Relaxed structures: SnH2F2

Hydrostatic pressure was applied to SnH2F2. The atoms and the lattice relaxed at each pressure.

SnH2F2 (C2/c), unstable to distortion according to a learned potential, relaxed in rev-vdW-DF2 (Quantum ESPRESSO):
{"group": "C2/c", "cell": {"a": 8.445, "b": 4.753, "c": 7.023, "beta": 103.93}, "sites": [["F", "8f", 0.0105, 0.2413, 0.4348], ["H", "8f", 0.1992, 0.1965, 0.8106], ["Sn", "4e", 0, 0.1056, 0.75]]}

SnH2F2 (C2/c), unstable to distortion according to a learned potential, relaxed in HSE06+D3 (VASP) (doubtful: it relaxed to a cell whose proportions differ from the given one's by over 8%):
{"group": "C2/c", "cell": {"a": 8.701, "b": 4.964, "c": 6.983, "beta": 102.76}, "sites": [["F", "8f", 0.0029, 0.2332, 0.4367], ["H", "8f", 0.1895, 0.1769, 0.8031], ["Sn", "4e", 0, 0.0868, 0.75]]}

SnH2F2 (C2/c), at 1 GPa, relaxed in r2SCAN+D3(BJ) (VASP) (doubtful):
{"group": "C2/c", "cell": {"a": 8.069, "b": 4.267, "c": 6.848, "beta": 104.26}, "sites": [["F", "8f", 0.0341, 0.2457, 0.4334], ["H", "8f", 0.2079, 0.243, 0.819], ["Sn", "4e", 0, 0.1596, 0.75]]}

SnH2F2 (C2/c), at 1 GPa, relaxed in rev-vdW-DF2 (Quantum ESPRESSO):
{"group": "C2/c", "cell": {"a": 8.1, "b": 4.458, "c": 6.954, "beta": 104.43}, "sites": [["F", "8f", 0.0289, 0.2448, 0.4346], ["H", "8f", 0.2084, 0.227, 0.8181], ["Sn", "4e", 0, 0.1369, 0.75]]}

SnH2F2 (C2/c), at 1 GPa, relaxed in HSE06+D3 (VASP) (doubtful: it relaxed to a cell whose proportions differ from the given one's by over 8%):
{"group": "C2/c", "cell": {"a": 8.253, "b": 4.663, "c": 6.93, "beta": 103.12}, "sites": [["F", "8f", 0.0164, 0.2396, 0.4355], ["H", "8f", 0.1996, 0.2048, 0.809], ["Sn", "4e", 0, 0.1105, 0.75]]}

SnH2F2 (C2/c), at 2 GPa, relaxed in r2SCAN+D3(BJ) (VASP) (doubtful):
{"group": "C2/c", "cell": {"a": 8.109, "b": 3.962, "c": 6.859, "beta": 106.36}, "sites": [["F", "8f", 0.0396, 0.2499, 0.4299], ["H", "8f", 0.2134, 0.2499, 0.8211], ["Sn", "4e", 0, 0.2463, 0.75]]}

SnH2F2 (C2/c), at 2 GPa, relaxed in rev-vdW-DF2 (Quantum ESPRESSO) (doubtful: it relaxed to a cell whose proportions differ from the given one's by over 8%):
{"group": "C2/c", "cell": {"a": 7.943, "b": 4.287, "c": 6.902, "beta": 104.85}, "sites": [["F", "8f", 0.0382, 0.2462, 0.4343], ["H", "8f", 0.2139, 0.2422, 0.8218], ["Sn", "4e", 0, 0.1605, 0.75]]}

SnH2F2 (C2/c), at 2 GPa, relaxed in HSE06+D3 (VASP) (doubtful: it relaxed to a cell whose proportions differ from the given one's by over 8%):
{"group": "C2/c", "cell": {"a": 8.014, "b": 4.41, "c": 6.863, "beta": 103.85}, "sites": [["F", "8f", 0.032, 0.2424, 0.4353], ["H", "8f", 0.206, 0.2332, 0.8172], ["Sn", "4e", 0, 0.1366, 0.75]]}

SnH2F2 (C2/c), at 4 GPa, relaxed in r2SCAN+D3(BJ) (VASP):
{"group": "C2/c", "cell": {"a": 7.831, "b": 3.941, "c": 6.822, "beta": 106.86}, "sites": [["F", "8f", 0.0441, 0.25, 0.4314], ["H", "8f", 0.221, 0.2499, 0.8236], ["Sn", "4e", 0, 0.2503, 0.75]]}

SnH2F2 (C2/c), at 4 GPa, relaxed in rev-vdW-DF2 (Quantum ESPRESSO):
{"group": "C2/c", "cell": {"a": 7.875, "b": 3.979, "c": 6.895, "beta": 106.99}, "sites": [["F", "8f", 0.0454, 0.25, 0.4318], ["H", "8f", 0.2222, 0.2501, 0.824], ["Sn", "4e", 0, 0.2494, 0.75]]}
